Relaxed structures from a DFT study of an adlayer of acac on Si-terminated MnP-type RhSi(011) (axes b < a < c)

They can include metastable forms and reference structures, such as a clean host or a free molecule. Learned potentials proposed many of the starting structures, and made any amorphous part.

A slab (C10H14O4Rh48Si48), relaxed in rev-vdW-DF2 with the first 48 atoms held:
124
Lattice="13.2151 0 0 -5.5688 11.9845 0 0 0 27.5" pbc="T T F"
Si 12.645 1.027 6
Si 5.431 1.414 6
Si 7.949 4.023 6
Si 0.735 4.41 6
Si 3.253 7.019 6
Si 9.255 7.406 6
Si -1.443 10.016 6
Si 4.559 10.403 6
Rh 10.353 0.718 6.726
Rh 1.421 2.201 6.726
Rh 5.657 3.714 6.726
Rh 9.94 5.197 6.726
Rh 0.961 6.71 6.726
Rh 5.244 8.194 6.726
Rh -3.735 9.707 6.726
Rh 0.548 11.19 6.726
Rh 3.475 0.243 6.992
Rh 7.711 1.756 6.992
Rh -1.221 3.239 6.992
Rh 3.015 4.752 6.992
Rh 7.298 6.235 6.992
Rh -1.681 7.748 6.992
Rh 2.602 9.231 6.992
Rh 6.838 10.744 6.992
Si 3.701 2.543 7.718
Si 9.702 2.93 7.718
Si -0.995 5.539 7.718
Si 5.006 5.926 7.718
Si 7.524 8.535 7.718
Si 0.31 8.922 7.718
Si 2.828 11.531 7.718
Si -4.386 11.918 7.718
Si 0.161 2.173 8.795
Si 6.162 2.559 8.795
Si 8.68 5.169 8.795
Si 1.466 5.556 8.795
Si 3.984 8.165 8.795
Si -3.23 8.552 8.795
Si -0.712 11.161 8.795
Si 5.289 11.548 8.795
Rh 6.848 0.35 9.521
Rh 11.084 1.863 9.521
Rh 2.152 3.346 9.521
Rh 6.388 4.859 9.521
Rh -2.544 6.343 9.521
Rh 1.692 7.856 9.521
Rh 5.975 9.339 9.521
Rh -3.004 10.852 9.521
Rh 4.226 1.397 9.737
Rh 8.44 2.925 9.735
Rh -0.474 4.38 9.718
Rh 3.732 5.912 9.712
Rh 8.062 7.389 9.705
Rh -0.954 8.924 9.695
Rh 3.355 10.385 9.732
Rh 7.567 11.91 9.725
Si -0.272 6.709 10.424
Si 5.772 7.075 10.412
Si 9.123 0.71 10.487
Si 1.931 1.075 10.486
Si 4.441 3.707 10.5
Si 10.448 4.081 10.494
Si 8.24 9.696 10.476
Si 1.06 10.063 10.481
Si 5.61 0.475 11.687
Si 11.706 0.788 11.675
Si 0.914 3.423 11.66
Si 6.986 3.809 11.719
Si 9.46 6.426 11.694
Si 2.238 6.795 11.703
Si 4.756 9.441 11.712
Si -2.4 9.78 11.66
Rh -1.689 7.571 12.128
Rh 3.01 4.568 12.231
Rh 7.125 6.161 12.157
Rh 2.424 9.139 12.248
Rh 6.829 10.556 12.238
Rh 3.312 0.16 12.272
Rh 7.707 1.582 12.268
Rh -1.398 3.166 12.26
Rh 4.494 7.144 12.331
Rh 0.294 5.596 12.386
Rh 0.719 1.157 12.509
Rh 5.027 2.674 12.532
Rh 9.237 4.176 12.502
Rh 8.815 8.603 12.473
Rh -0.173 10.131 12.476
Rh 4.137 11.625 12.513
Si 2.722 2.344 13.041
Si 1.825 11.304 13.039
Si 9.94 1.956 13.06
Si -4.178 10.904 13.053
Si 5.238 5.032 13.218
Si -1.945 5.367 13.213
Si 0.438 7.891 13.211
Si 6.518 8.249 13.196
H 2.56 5.044 14.875
O -1.861 5.746 14.93
H 8.789 6.394 14.854
O 6.282 8.262 14.933
O 5.254 5.441 14.959
O 0.454 7.753 14.975
H 4.795 10.443 15.205
C -2.438 6.768 15.531
C 4.263 6.037 15.587
C 5.183 8.415 15.644
C 9.317 6.628 15.798
C 3.061 5.214 15.862
C 4.27 7.4 15.933
C -0.381 8.238 15.866
C -1.722 7.867 16.022
H 0.429 10.187 16.036
C 4.946 9.811 16.107
H 3.34 4.217 16.231
H 8.876 7.529 16.241
H 2.345 5.702 16.534
H 9.149 5.762 16.461
H 3.399 7.722 16.505
H 5.847 10.204 16.601
H -2.295 8.517 16.685
C 0.199 9.333 16.701
H 4.076 9.906 16.767
H 1.158 9.006 17.131
H -0.472 9.663 17.503

A slab (C15H21O6Rh48Si48), relaxed in rev-vdW-DF2 with the first 48 atoms held:
138
Lattice="13.2151 0 0 -5.5688 11.9845 0 0 0 27.5" pbc="T T F"
Si 12.645 1.027 6
Si 5.431 1.414 6
Si 7.949 4.023 6
Si 0.735 4.41 6
Si 3.253 7.019 6
Si 9.255 7.406 6
Si -1.443 10.016 6
Si 4.559 10.403 6
Rh 10.353 0.718 6.726
Rh 1.421 2.201 6.726
Rh 5.657 3.714 6.726
Rh 9.94 5.197 6.726
Rh 0.961 6.71 6.726
Rh 5.244 8.194 6.726
Rh -3.735 9.707 6.726
Rh 0.548 11.19 6.726
Rh 3.475 0.243 6.992
Rh 7.711 1.756 6.992
Rh -1.221 3.239 6.992
Rh 3.015 4.752 6.992
Rh 7.298 6.235 6.992
Rh -1.681 7.748 6.992
Rh 2.602 9.231 6.992
Rh 6.838 10.744 6.992
Si 3.701 2.543 7.718
Si 9.702 2.93 7.718
Si -0.995 5.539 7.718
Si 5.006 5.926 7.718
Si 7.524 8.535 7.718
Si 0.31 8.922 7.718
Si 2.828 11.531 7.718
Si -4.386 11.918 7.718
Si 0.161 2.173 8.795
Si 6.162 2.559 8.795
Si 8.68 5.169 8.795
Si 1.466 5.556 8.795
Si 3.984 8.165 8.795
Si -3.23 8.552 8.795
Si -0.712 11.161 8.795
Si 5.289 11.548 8.795
Rh 6.848 0.35 9.521
Rh 11.084 1.863 9.521
Rh 2.152 3.346 9.521
Rh 6.388 4.859 9.521
Rh -2.544 6.343 9.521
Rh 1.692 7.856 9.521
Rh 5.975 9.339 9.521
Rh -3.004 10.852 9.521
Rh 4.241 1.398 9.703
Rh -0.461 4.399 9.706
Rh 3.741 5.92 9.728
Rh 8.054 7.387 9.726
Rh -0.964 8.909 9.714
Rh 3.361 10.389 9.702
Rh 7.555 11.906 9.71
Rh 8.454 2.944 9.775
Si 1.946 1.081 10.419
Si 1.066 10.073 10.433
Si 9.109 0.711 10.508
Si 4.418 3.702 10.474
Si 10.449 4.098 10.495
Si -0.275 6.707 10.49
Si 5.751 7.074 10.467
Si 8.256 9.699 10.484
Si 5.662 0.428 11.707
Si 11.627 0.787 11.687
Si 0.947 3.43 11.69
Si 6.992 3.746 11.679
Si 9.483 6.432 11.702
Si 2.292 6.799 11.716
Si 4.731 9.46 11.657
Si -2.433 9.765 11.704
Rh 3.308 0.152 12.141
Rh -1.392 3.169 12.151
Rh 3.005 4.559 12.233
Rh 7.123 6.14 12.222
Rh -1.664 7.542 12.25
Rh 2.431 9.161 12.158
Rh 6.844 10.558 12.225
Rh 0.663 1.136 12.343
Rh 7.724 1.547 12.276
Rh -0.199 10.12 12.377
Rh 4.989 2.6 12.477
Rh 0.339 5.619 12.472
Rh 4.537 7.153 12.49
Rh 8.842 8.633 12.5
Rh 4.122 11.612 12.501
Rh 9.17 4.172 12.602
Si 5.207 4.917 13.028
Si 6.527 8.344 12.998
Si 9.992 1.954 13.246
Si 2.701 2.238 13.184
Si -1.895 5.262 13.226
Si 0.558 7.984 13.209
Si -4.139 11.007 13.209
Si 1.832 11.232 13.243
H 9.217 7.092 14.58
H 0.902 4.335 14.83
C 9.439 4.932 14.751
H 5.426 1.102 14.859
O 2.372 2.193 14.913
O 10.853 5.07 14.857
O 10.242 1.944 14.97
O 0.697 7.997 14.969
O 1.429 11.041 14.954
O -4.098 11.2 14.975
H 7.726 6.245 15.098
C 8.82 6.253 15.176
C 1.134 2.297 15.381
C 8.807 3.805 15.432
H 6.545 10.445 15.391
C 0.176 11.042 15.4
C -5.086 11.812 15.613
C 5.16 0.405 15.672
C 0.295 1.212 15.683
C 9.248 2.529 15.669
C 0.713 3.685 15.712
H 4.07 0.375 15.788
C -0.151 8.541 15.808
C -0.504 9.898 15.835
H 7.863 4.066 15.921
H -0.341 3.761 16.003
H -0.654 1.508 16.133
H 8.251 0.719 16.21
H 9.112 6.426 16.23
H -1.384 6.842 16.154
C 7.124 10.898 16.224
H -1.415 10.117 16.398
H 1.366 4.078 16.512
H 5.615 0.807 16.596
C 8.63 1.635 16.692
C -0.792 7.57 16.741
H 7.628 10.068 16.741
H 6.429 11.411 16.899
H 7.821 2.136 17.238
H -0.006 6.987 17.249
H 9.401 1.32 17.416
H -1.43 8.056 17.488

A slab (C15H21O6Rh48Si48), relaxed in rev-vdW-DF2 with the first 48 atoms held:
138
Lattice="13.2151 0 0 -5.5688 11.9845 0 0 0 27.5" pbc="T T F"
Si 12.645 1.027 6
Si 5.431 1.414 6
Si 7.949 4.023 6
Si 0.735 4.41 6
Si 3.253 7.019 6
Si 9.255 7.406 6
Si -1.443 10.016 6
Si 4.559 10.403 6
Rh 10.353 0.718 6.726
Rh 1.421 2.201 6.726
Rh 5.657 3.714 6.726
Rh 9.94 5.197 6.726
Rh 0.961 6.71 6.726
Rh 5.244 8.194 6.726
Rh -3.735 9.707 6.726
Rh 0.548 11.19 6.726
Rh 3.475 0.243 6.992
Rh 7.711 1.756 6.992
Rh -1.221 3.239 6.992
Rh 3.015 4.752 6.992
Rh 7.298 6.235 6.992
Rh -1.681 7.748 6.992
Rh 2.602 9.231 6.992
Rh 6.838 10.744 6.992
Si 3.701 2.543 7.718
Si 9.702 2.93 7.718
Si -0.995 5.539 7.718
Si 5.006 5.926 7.718
Si 7.524 8.535 7.718
Si 0.31 8.922 7.718
Si 2.828 11.531 7.718
Si -4.386 11.918 7.718
Si 0.161 2.173 8.795
Si 6.162 2.559 8.795
Si 8.68 5.169 8.795
Si 1.466 5.556 8.795
Si 3.984 8.165 8.795
Si -3.23 8.552 8.795
Si -0.712 11.161 8.795
Si 5.289 11.548 8.795
Rh 6.848 0.35 9.521
Rh 11.084 1.863 9.521
Rh 2.152 3.346 9.521
Rh 6.388 4.859 9.521
Rh -2.544 6.343 9.521
Rh 1.692 7.856 9.521
Rh 5.975 9.339 9.521
Rh -3.004 10.852 9.521
Rh 4.24 1.404 9.704
Rh -0.454 4.402 9.729
Rh 3.744 5.918 9.735
Rh -0.964 8.905 9.715
Rh 3.359 10.386 9.707
Rh 7.556 11.908 9.712
Rh 8.456 2.967 9.772
Rh 8.04 7.373 9.801
Si 1.941 1.093 10.431
Si 1.076 10.06 10.415
Si 9.106 0.711 10.47
Si 4.396 3.718 10.496
Si 10.488 4.096 10.459
Si -0.261 6.702 10.516
Si 5.757 7.039 10.506
Si 8.244 9.72 10.48
Si 4.711 9.437 11.646
Si 5.629 0.422 11.693
Si 11.653 0.781 11.653
Si 0.937 3.461 11.731
Si 6.904 3.804 11.668
Si 9.473 6.464 11.667
Si 2.282 6.766 11.739
Si -2.449 9.786 11.691
Rh 3.295 0.163 12.15
Rh 7.674 1.557 12.206
Rh -1.429 3.17 12.217
Rh -1.684 7.566 12.241
Rh 2.417 9.123 12.162
Rh 6.822 10.579 12.228
Rh 3.005 4.55 12.291
Rh -0.202 10.124 12.33
Rh 0.661 1.156 12.364
Rh 4.969 2.585 12.455
Rh 9.12 4.122 12.474
Rh 0.294 5.641 12.547
Rh 7.208 6.172 12.538
Rh 4.547 7.108 12.481
Rh 8.832 8.669 12.485
Rh 4.095 11.593 12.475
Si 9.893 1.915 13.001
Si 6.494 8.4 12.986
Si 2.703 2.246 13.216
Si -2.005 5.314 13.218
Si 0.524 7.999 13.245
Si -4.151 11.018 13.211
Si 1.808 11.234 13.205
Si 5.204 4.846 13.285
C 9.173 4.747 14.542
C 8.166 5.835 14.607
H -2.172 8.123 14.726
H 0.857 4.246 14.845
O 10.48 5.297 14.764
H 8.638 6.798 14.83
O 2.393 2.129 14.949
O 5.954 4.725 14.858
C 6.785 5.826 14.901
O 1.526 11.307 14.925
H 5.604 1.503 15.036
O 0.509 8.475 14.974
O -4.085 11.148 14.982
H 7.944 3.125 15.308
H 5.177 7.175 15.444
C 1.173 2.237 15.452
H 9.714 2.862 15.465
C 8.907 3.61 15.514
C -0.512 9.087 15.539
H 6.621 10.357 15.598
C 0.386 11.474 15.57
C 6.209 6.935 15.74
H 6.824 7.846 15.714
C -5.017 11.749 15.703
C 0.361 1.146 15.803
C 0.748 3.629 15.764
C -1.731 8.277 15.752
C -0.532 10.46 15.843
C 5.678 0.897 15.967
H -0.284 3.698 16.128
H -1.502 7.267 16.116
H -0.547 1.431 16.338
H -1.439 10.797 16.348
H -2.48 8.775 16.378
C 7.254 10.817 16.385
H 4.751 1.012 16.541
H 6.533 1.309 16.525
H 8.889 4.024 16.541
H 1.445 4.068 16.497
H 6.181 6.564 16.781
H 7.812 9.999 16.866
H 6.608 11.315 17.117

A slab (C15H21O6Rh48Si48), relaxed in rev-vdW-DF2 with the first 48 atoms held:
138
Lattice="13.2151 0 0 -5.5688 11.9845 0 0 0 27.5" pbc="T T F"
Si 12.645 1.027 6
Si 5.431 1.414 6
Si 7.949 4.023 6
Si 0.735 4.41 6
Si 3.253 7.019 6
Si 9.255 7.406 6
Si -1.443 10.016 6
Si 4.559 10.403 6
Rh 10.353 0.718 6.726
Rh 1.421 2.201 6.726
Rh 5.657 3.714 6.726
Rh 9.94 5.197 6.726
Rh 0.961 6.71 6.726
Rh 5.244 8.194 6.726
Rh -3.735 9.707 6.726
Rh 0.548 11.19 6.726
Rh 3.475 0.243 6.992
Rh 7.711 1.756 6.992
Rh -1.221 3.239 6.992
Rh 3.015 4.752 6.992
Rh 7.298 6.235 6.992
Rh -1.681 7.748 6.992
Rh 2.602 9.231 6.992
Rh 6.838 10.744 6.992
Si 3.701 2.543 7.718
Si 9.702 2.93 7.718
Si -0.995 5.539 7.718
Si 5.006 5.926 7.718
Si 7.524 8.535 7.718
Si 0.31 8.922 7.718
Si 2.828 11.531 7.718
Si -4.386 11.918 7.718
Si 0.161 2.173 8.795
Si 6.162 2.559 8.795
Si 8.68 5.169 8.795
Si 1.466 5.556 8.795
Si 3.984 8.165 8.795
Si -3.23 8.552 8.795
Si -0.712 11.161 8.795
Si 5.289 11.548 8.795
Rh 6.848 0.35 9.521
Rh 11.084 1.863 9.521
Rh 2.152 3.346 9.521
Rh 6.388 4.859 9.521
Rh -2.544 6.343 9.521
Rh 1.692 7.856 9.521
Rh 5.975 9.339 9.521
Rh -3.004 10.852 9.521
Rh 4.228 1.401 9.705
Rh 8.427 2.915 9.71
Rh -0.454 4.391 9.699
Rh 3.735 5.912 9.72
Rh 8.062 7.396 9.705
Rh -0.953 8.917 9.725
Rh 3.361 10.387 9.733
Rh 7.576 11.929 9.766
Si 10.469 4.077 10.405
Si 5.763 7.082 10.438
Si 9.137 0.709 10.488
Si 1.917 1.099 10.503
Si 4.413 3.705 10.496
Si -0.279 6.699 10.469
Si 8.243 9.704 10.503
Si 1.061 10.067 10.471
Si 5.606 0.459 11.652
Si 11.673 0.785 11.71
Si 0.963 3.408 11.697
Si 6.942 3.799 11.694
Si 9.463 6.446 11.689
Si 2.287 6.738 11.669
Si 4.792 9.441 11.723
Si -2.413 9.782 11.699
Rh -1.404 3.153 12.138
Rh 3.3 0.177 12.162
Rh 7.715 1.569 12.221
Rh 7.133 6.166 12.152
Rh -1.684 7.561 12.227
Rh 2.442 9.134 12.232
Rh 9.188 4.146 12.322
Rh 3.027 4.537 12.262
Rh 6.863 10.549 12.268
Rh 4.504 7.134 12.391
Rh 5.027 2.628 12.487
Rh 0.292 5.59 12.462
Rh 8.833 8.611 12.492
Rh -0.16 10.144 12.486
Rh 4.154 11.643 12.517
Rh 0.648 1.171 12.626
Si 0.522 7.909 13.034
Si 1.84 11.326 13.003
Si 9.928 2.029 13.206
Si 5.256 4.996 13.215
Si -2.009 5.26 13.166
Si 6.552 8.249 13.225
Si -4.083 10.931 13.243
Si 2.8 2.255 13.256
H 0.682 4.113 14.604
C 0.916 1.959 14.769
H 4.615 10.102 14.812
O 2.321 2.078 14.883
O -2.298 5.29 14.899
H 9.376 7.426 14.929
O 6.181 8.046 14.948
H 7.272 1.855 15.014
O 9.952 2.374 14.964
O 5.438 5.012 14.975
O -3.876 10.919 14.976
H -0.804 3.253 15.12
C 0.287 3.268 15.194
C 0.245 0.81 15.356
C 4.915 8.054 15.368
C 9.747 5.425 15.493
C 8.947 2.99 15.566
C 4.338 9.41 15.627
C -4.875 11.52 15.633
H 3.246 9.385 15.733
H 12.484 1.06 15.784
C 8.863 4.374 15.774
C 4.574 5.56 15.808
C 4.233 6.918 15.826
C 9.407 6.823 15.866
C 7.807 2.123 15.958
H 3.342 3.853 16.136
H 0.578 3.438 16.249
H 7.342 9.728 16.223
H 7.944 4.692 16.269
H 8.165 1.175 16.386
H 8.445 6.914 16.383
H 3.325 7.146 16.39
H -2.996 7.262 16.467
H 7.097 2.617 16.631
H 4.786 9.814 16.552
C 3.914 4.591 16.729
C 7.706 10.663 16.678
H 6.886 11.181 17.192
H 4.683 4.016 17.27
H -4.744 10.383 17.421
H 3.252 5.081 17.453

A slab (C15H21O6Rh48Si48), relaxed in rev-vdW-DF2 with the first 48 atoms held:
138
Lattice="13.2151 0 0 -5.5688 11.9845 0 0 0 27.5" pbc="T T F"
Si 12.645 1.027 6
Si 5.431 1.414 6
Si 7.949 4.023 6
Si 0.735 4.41 6
Si 3.253 7.019 6
Si 9.255 7.406 6
Si -1.443 10.016 6
Si 4.559 10.403 6
Rh 10.353 0.718 6.726
Rh 1.421 2.201 6.726
Rh 5.657 3.714 6.726
Rh 9.94 5.197 6.726
Rh 0.961 6.71 6.726
Rh 5.244 8.194 6.726
Rh -3.735 9.707 6.726
Rh 0.548 11.19 6.726
Rh 3.475 0.243 6.992
Rh 7.711 1.756 6.992
Rh -1.221 3.239 6.992
Rh 3.015 4.752 6.992
Rh 7.298 6.235 6.992
Rh -1.681 7.748 6.992
Rh 2.602 9.231 6.992
Rh 6.838 10.744 6.992
Si 3.701 2.543 7.718
Si 9.702 2.93 7.718
Si -0.995 5.539 7.718
Si 5.006 5.926 7.718
Si 7.524 8.535 7.718
Si 0.31 8.922 7.718
Si 2.828 11.531 7.718
Si -4.386 11.918 7.718
Si 0.161 2.173 8.795
Si 6.162 2.559 8.795
Si 8.68 5.169 8.795
Si 1.466 5.556 8.795
Si 3.984 8.165 8.795
Si -3.23 8.552 8.795
Si -0.712 11.161 8.795
Si 5.289 11.548 8.795
Rh 6.848 0.35 9.521
Rh 11.084 1.863 9.521
Rh 2.152 3.346 9.521
Rh 6.388 4.859 9.521
Rh -2.544 6.343 9.521
Rh 1.692 7.856 9.521
Rh 5.975 9.339 9.521
Rh -3.004 10.852 9.521
Rh 4.242 1.404 9.705
Rh -0.454 4.402 9.728
Rh 3.744 5.92 9.733
Rh -0.964 8.908 9.711
Rh 3.357 10.387 9.705
Rh 7.556 11.908 9.712
Rh 8.456 2.966 9.778
Rh 8.041 7.373 9.799
Si 1.943 1.092 10.43
Si 1.067 10.064 10.427
Si 9.103 0.71 10.478
Si 4.397 3.719 10.491
Si 10.489 4.096 10.461
Si -0.267 6.707 10.51
Si 5.758 7.04 10.504
Si 8.246 9.719 10.484
Si 4.717 9.443 11.642
Si 5.635 0.41 11.698
Si 11.655 0.786 11.653
Si 0.937 3.458 11.726
Si 6.91 3.801 11.67
Si 9.478 6.472 11.668
Si 2.281 6.767 11.737
Si -2.444 9.787 11.7
Rh 3.298 0.163 12.149
Rh 7.675 1.552 12.228
Rh -1.428 3.174 12.221
Rh -1.678 7.568 12.244
Rh 2.429 9.128 12.15
Rh 6.826 10.583 12.231
Rh 3.008 4.55 12.284
Rh 0.663 1.155 12.361
Rh 4.972 2.584 12.445
Rh -0.203 10.11 12.362
Rh 9.123 4.128 12.478
Rh 0.294 5.634 12.527
Rh 7.209 6.174 12.533
Rh 4.548 7.109 12.478
Rh 8.834 8.673 12.491
Rh 4.102 11.597 12.485
Si 9.899 1.921 13.004
Si 6.496 8.402 12.981
Si 2.702 2.25 13.206
Si -2.002 5.328 13.218
Si 0.544 7.992 13.234
Si -4.146 11.021 13.216
Si 1.821 11.219 13.206
Si 5.205 4.847 13.278
C 9.174 4.759 14.544
C 8.163 5.844 14.605
H 5.505 1.238 14.836
H 0.857 4.274 14.837
O 10.479 5.317 14.766
H 8.632 6.809 14.827
O 2.392 2.154 14.94
O 5.952 4.728 14.852
C 6.781 5.831 14.895
O 1.476 11.124 14.926
O 0.626 8.136 14.997
O -4.086 11.177 14.985
H 7.95 3.136 15.32
C 1.173 2.266 15.447
H 5.168 7.177 15.433
C 0.254 11.205 15.431
H 9.721 2.878 15.472
C 8.913 3.624 15.52
H 6.607 10.395 15.558
C 5.364 0.605 15.736
C 6.2 6.94 15.732
H 6.813 7.853 15.707
C -5.027 11.78 15.693
C 0.356 1.178 15.794
C 0.756 3.66 15.759
C -0.272 8.722 15.759
C -0.52 10.102 15.816
H -1.72 7.172 15.896
H 4.316 0.653 16.052
H -0.272 3.733 16.133
H -0.555 1.466 16.324
H -1.427 10.371 16.36
C 7.228 10.851 16.357
H 6.017 1.039 16.513
H 8.896 4.042 16.546
H 1.463 4.1 16.483
C -1.092 7.781 16.575
H 6.171 6.57 16.773
H 7.775 10.029 16.844
H -0.427 7.071 17.092
H 6.571 11.35 17.079
H -1.731 8.294 17.304

A slab (C20H28O8Rh48Si48), relaxed in rev-vdW-DF2 with the first 48 atoms held:
152
Lattice="13.2151 0 0 -5.5688 11.9845 0 0 0 27.5" pbc="T T F"
Si 12.645 1.027 6
Si 5.431 1.414 6
Si 7.949 4.023 6
Si 0.735 4.41 6
Si 3.253 7.019 6
Si 9.255 7.406 6
Si -1.443 10.016 6
Si 4.559 10.403 6
Rh 10.353 0.718 6.726
Rh 1.421 2.201 6.726
Rh 5.657 3.714 6.726
Rh 9.94 5.197 6.726
Rh 0.961 6.71 6.726
Rh 5.244 8.194 6.726
Rh -3.735 9.707 6.726
Rh 0.548 11.19 6.726
Rh 3.475 0.243 6.992
Rh 7.711 1.756 6.992
Rh -1.221 3.239 6.992
Rh 3.015 4.752 6.992
Rh 7.298 6.235 6.992
Rh -1.681 7.748 6.992
Rh 2.602 9.231 6.992
Rh 6.838 10.744 6.992
Si 3.701 2.543 7.718
Si 9.702 2.93 7.718
Si -0.995 5.539 7.718
Si 5.006 5.926 7.718
Si 7.524 8.535 7.718
Si 0.31 8.922 7.718
Si 2.828 11.531 7.718
Si -4.386 11.918 7.718
Si 0.161 2.173 8.795
Si 6.162 2.559 8.795
Si 8.68 5.169 8.795
Si 1.466 5.556 8.795
Si 3.984 8.165 8.795
Si -3.23 8.552 8.795
Si -0.712 11.161 8.795
Si 5.289 11.548 8.795
Rh 6.848 0.35 9.521
Rh 11.084 1.863 9.521
Rh 2.152 3.346 9.521
Rh 6.388 4.859 9.521
Rh -2.544 6.343 9.521
Rh 1.692 7.856 9.521
Rh 5.975 9.339 9.521
Rh -3.004 10.852 9.521
Rh 4.237 1.403 9.705
Rh 8.429 2.919 9.717
Rh -0.454 4.397 9.703
Rh 3.734 5.918 9.718
Rh 8.065 7.396 9.704
Rh -0.961 8.913 9.718
Rh 3.371 10.393 9.706
Rh 7.579 11.938 9.774
Si 10.463 4.081 10.429
Si 5.769 7.078 10.433
Si 1.074 10.072 10.434
Si 9.114 0.714 10.498
Si 1.93 1.1 10.494
Si 4.415 3.711 10.489
Si -0.282 6.705 10.498
Si 8.237 9.706 10.498
Si 5.66 0.434 11.701
Si 11.662 0.789 11.721
Si 0.962 3.432 11.695
Si 6.963 3.788 11.707
Si 9.481 6.438 11.7
Si 2.258 6.776 11.714
Si 4.789 9.439 11.709
Si -2.438 9.763 11.694
Rh 3.313 0.168 12.145
Rh -1.391 3.166 12.143
Rh 7.14 6.16 12.148
Rh 2.446 9.155 12.145
Rh 3.029 4.551 12.248
Rh 7.718 1.56 12.251
Rh -1.669 7.552 12.255
Rh 6.858 10.552 12.263
Rh 9.195 4.136 12.374
Rh 4.5 7.132 12.376
Rh -0.2 10.121 12.378
Rh 5.029 2.623 12.472
Rh 0.311 5.617 12.484
Rh 8.825 8.609 12.482
Rh 4.135 11.618 12.491
Rh 0.653 1.171 12.601
Si 9.939 1.999 13.201
Si 2.795 2.264 13.214
Si 5.258 4.993 13.203
Si -1.993 5.27 13.191
Si 0.565 7.986 13.205
Si 6.538 8.249 13.206
Si -4.086 10.934 13.233
Si 1.839 11.246 13.203
H 0.699 4.094 14.59
C 0.931 1.935 14.748
H 5.459 1.15 14.825
O 2.344 2.067 14.85
H 9.28 7.183 14.832
H 4.633 10.162 14.829
O -2.362 5.138 14.919
O 6.155 8.079 14.929
O 1.466 11.095 14.928
O 10.132 2.061 14.964
O 5.416 5.042 14.967
O 0.778 8.026 14.962
O -3.829 10.926 14.961
H -0.784 3.235 15.11
C 0.307 3.248 15.18
C 9.591 5.129 15.348
C 4.884 8.095 15.333
C 0.189 11.074 15.327
C 0.292 0.8 15.406
C 5.156 0.428 15.604
C 9.015 6.476 15.64
C 4.326 9.451 15.619
H 4.062 0.396 15.67
C 4.174 6.959 15.749
H 3.234 9.449 15.707
C -4.829 11.511 15.651
C 9.266 2.627 15.782
C 8.909 3.981 15.78
C 4.512 5.6 15.753
H 7.926 6.454 15.764
C -0.09 8.576 15.789
C -0.474 9.921 15.776
H 12.547 1.054 15.868
H 3.27 3.893 16.042
H 8.144 0.861 16.175
H 0.602 3.415 16.235
H -1.176 6.793 16.203
H 7.391 9.699 16.195
H 7.991 4.204 16.329
H 3.24 7.193 16.266
H -1.403 10.134 16.312
H 5.566 0.804 16.56
H 9.481 6.868 16.563
H 4.77 9.821 16.562
C 8.635 1.673 16.741
C 3.81 4.64 16.653
C 7.764 10.62 16.674
C -0.691 7.614 16.759
H 4.556 4.076 17.236
H 6.948 11.121 17.211
H 9.424 1.197 17.348
H 3.111 5.137 17.337
H 7.915 2.161 17.409
H 0.113 7.152 17.356
H -1.409 8.094 17.436
H -4.683 10.314 17.406
